Relaxed structures: Pmmn Cu3Sn(001) on Fm-3m NaBr(100)

3 cells of Cu3Sn(001) on 4 of NaBr(100), with [100] along [011]; the film is strained by +1.7% and −2.7% in the plane and +0.8% along its normal. The learned potential PET-MAD placed the film on the substrate, for up to three pairs of terminations. DFT then relaxed up to 6 Å on each side of the interface, with the rest of the substrate held and the rest of the film rigid, and the same atoms of each slab alone.

The interface (28 Br, 54 Cu, 28 Na and 18 Sn atoms), relaxed in r2SCAN+rVV10:
128
Lattice="4.165 0 0 0 16.6598 0 0 0 48" pbc="T T F"
Br 2.084 2.077 7.276
Br 2.084 6.242 7.276
Br 2.084 10.407 7.276
Br 2.084 14.572 7.276
Na 0.003 4.162 7.405
Na 0.003 8.327 7.405
Na 0.003 12.492 7.405
Na 0.003 16.657 7.405
Na 2.091 2.085 10.267
Br 0 4.162 10.304
Na 2.091 6.25 10.267
Br 0 8.327 10.304
Na 2.091 10.415 10.267
Br 0 12.492 10.304
Na 2.091 14.58 10.267
Br 0 16.657 10.304
Na 0 0 13.237
Br 2.083 2.083 13.237
Na 0 4.165 13.237
Br 2.083 6.247 13.237
Na 0 8.33 13.237
Br 2.083 10.412 13.237
Na 0 12.495 13.237
Br 2.083 14.577 13.237
Br 0 0 16.182
Na 2.083 2.083 16.182
Br 0 4.165 16.182
Na 2.083 6.247 16.182
Br 0 8.33 16.182
Na 2.083 10.412 16.182
Br 0 12.495 16.182
Na 2.083 14.577 16.182
Na 0 0 19.127
Br 2.083 2.083 19.127
Na 0 4.165 19.127
Br 2.083 6.247 19.127
Na 0 8.33 19.127
Br 2.083 10.412 19.127
Na 0 12.495 19.127
Br 2.083 14.577 19.127
Na 2.081 2.06 22.02
Na 2.081 10.431 22.001
Na 2.081 14.57 21.991
Br 4.164 4.176 22.087
Na 2.081 6.252 22.082
Br 4.164 8.319 22.076
Br 4.164 12.503 22.074
Br 4.164 16.645 22.065
Br 2.08 2.014 24.898
Br 2.08 10.457 24.869
Br 2.08 14.565 24.891
Na 4.162 4.155 25.015
Na 4.162 8.337 25.014
Na 4.162 0.018 25.089
Br 2.08 6.275 25.102
Na 4.162 12.468 25.149
Sn 2.073 3.633 27.92
Sn 2.073 9.21 27.935
Sn 2.073 14.75 27.99
Cu 2.073 6.429 28.119
Cu 2.073 0.847 28.269
Cu 2.073 11.989 28.299
Cu 4.156 2.169 28.787
Cu 4.156 5.108 28.771
Cu 4.156 7.745 28.773
Cu 4.156 10.67 28.788
Cu 4.156 13.3 28.8
Cu 4.156 16.197 28.798
Cu 2.073 2.337 30.301
Cu 2.073 5.033 30.274
Cu 2.073 7.798 30.296
Cu 2.073 10.494 30.322
Cu 2.073 13.414 30.385
Cu 2.073 16.112 30.387
Cu 4.156 3.67 30.898
Cu 4.156 9.166 30.909
Cu 4.156 14.758 30.948
Sn 4.156 0.9 31.201
Sn 4.156 6.413 31.21
Sn 4.156 11.95 31.197
Sn 2.073 3.649 32.698
Sn 2.073 9.189 32.708
Sn 2.073 14.75 32.743
Cu 2.073 0.873 32.948
Cu 2.073 6.419 32.945
Cu 2.073 11.969 32.947
Cu 4.156 2.228 33.616
Cu 4.155 5.058 33.612
Cu 4.156 7.781 33.616
Cu 4.155 10.612 33.612
Cu 4.156 13.335 33.616
Cu 4.155 16.165 33.612
Cu 2.073 2.282 35.108
Cu 2.073 5.004 35.107
Cu 2.073 7.835 35.108
Cu 2.073 10.557 35.107
Cu 2.073 13.389 35.108
Cu 2.073 16.11 35.107
Cu 4.156 3.643 35.791
Cu 4.156 9.197 35.791
Cu 4.156 14.75 35.791
Sn 4.155 0.867 35.992
Sn 4.155 6.42 35.992
Sn 4.155 11.973 35.992
Sn 2.075 3.642 37.502
Sn 2.075 9.195 37.502
Sn 2.075 14.748 37.502
Cu 2.072 0.867 37.759
Cu 2.072 6.42 37.759
Cu 2.072 11.973 37.759
Cu 4.156 2.188 38.377
Cu 4.155 5.096 38.376
Cu 4.156 7.741 38.377
Cu 4.155 10.649 38.376
Cu 4.156 13.294 38.377
Cu 4.155 16.202 38.376
Cu 2.073 2.289 39.895
Cu 2.074 4.995 39.893
Cu 2.073 7.842 39.895
Cu 2.074 10.549 39.893
Cu 2.073 13.395 39.895
Cu 2.074 16.102 39.893
Cu 4.156 3.641 40.406
Cu 4.156 9.195 40.406
Cu 4.156 14.748 40.406
Sn 4.154 0.867 40.839
Sn 4.154 6.42 40.839
Sn 4.154 11.973 40.839

The strained slab of Pmmn Cu3Sn(001) alone (54 Cu and 18 Sn atoms), relaxed in r2SCAN+rVV10:
72
Lattice="4.165 0 0 0 16.6598 0 0 0 26.88" pbc="T T F"
Sn 2.074 3.646 6.801
Sn 2.074 9.199 6.801
Sn 2.074 14.753 6.801
Cu 2.075 0.87 7.374
Cu 2.075 6.423 7.374
Cu 2.075 11.976 7.374
Cu 4.157 2.266 7.888
Cu 4.157 5.027 7.888
Cu 4.157 7.819 7.888
Cu 4.157 10.58 7.888
Cu 4.157 13.372 7.888
Cu 4.157 16.133 7.888
Cu 2.075 2.356 9.347
Cu 2.075 4.938 9.348
Cu 2.075 7.909 9.347
Cu 2.075 10.491 9.348
Cu 2.075 13.462 9.347
Cu 2.075 16.044 9.348
Cu 4.158 3.647 10.04
Cu 4.158 9.2 10.04
Cu 4.158 14.753 10.04
Sn 4.158 0.871 10.249
Sn 4.158 6.424 10.249
Sn 4.158 11.977 10.249
Sn 2.075 3.645 11.779
Sn 2.075 9.198 11.779
Sn 2.075 14.751 11.779
Cu 2.075 0.869 12.017
Cu 2.075 6.422 12.017
Cu 2.075 11.975 12.017
Cu 4.158 2.23 12.678
Cu 4.157 5.06 12.675
Cu 4.158 7.783 12.678
Cu 4.157 10.614 12.675
Cu 4.158 13.336 12.678
Cu 4.157 16.167 12.675
Cu 2.075 2.284 14.171
Cu 2.075 5.006 14.17
Cu 2.075 7.837 14.171
Cu 2.075 10.559 14.17
Cu 2.075 13.39 14.171
Cu 2.075 16.112 14.17
Cu 4.158 3.645 14.854
Cu 4.158 9.199 14.854
Cu 4.158 14.752 14.854
Sn 4.157 0.869 15.054
Sn 4.157 6.422 15.054
Sn 4.157 11.975 15.054
Sn 2.076 3.644 16.565
Sn 2.076 9.197 16.565
Sn 2.076 14.75 16.565
Cu 2.074 0.869 16.822
Cu 2.074 6.422 16.822
Cu 2.074 11.975 16.822
Cu 4.158 2.189 17.44
Cu 4.157 5.097 17.439
Cu 4.158 7.743 17.44
Cu 4.157 10.651 17.439
Cu 4.158 13.296 17.44
Cu 4.157 16.204 17.439
Cu 2.075 2.291 18.958
Cu 2.075 4.997 18.955
Cu 2.075 7.844 18.958
Cu 2.075 10.55 18.955
Cu 2.075 13.397 18.958
Cu 2.075 16.104 18.955
Cu 4.157 3.643 19.468
Cu 4.157 9.197 19.468
Cu 4.157 14.75 19.468
Sn 4.155 0.869 19.902
Sn 4.155 6.422 19.902
Sn 4.155 11.975 19.902
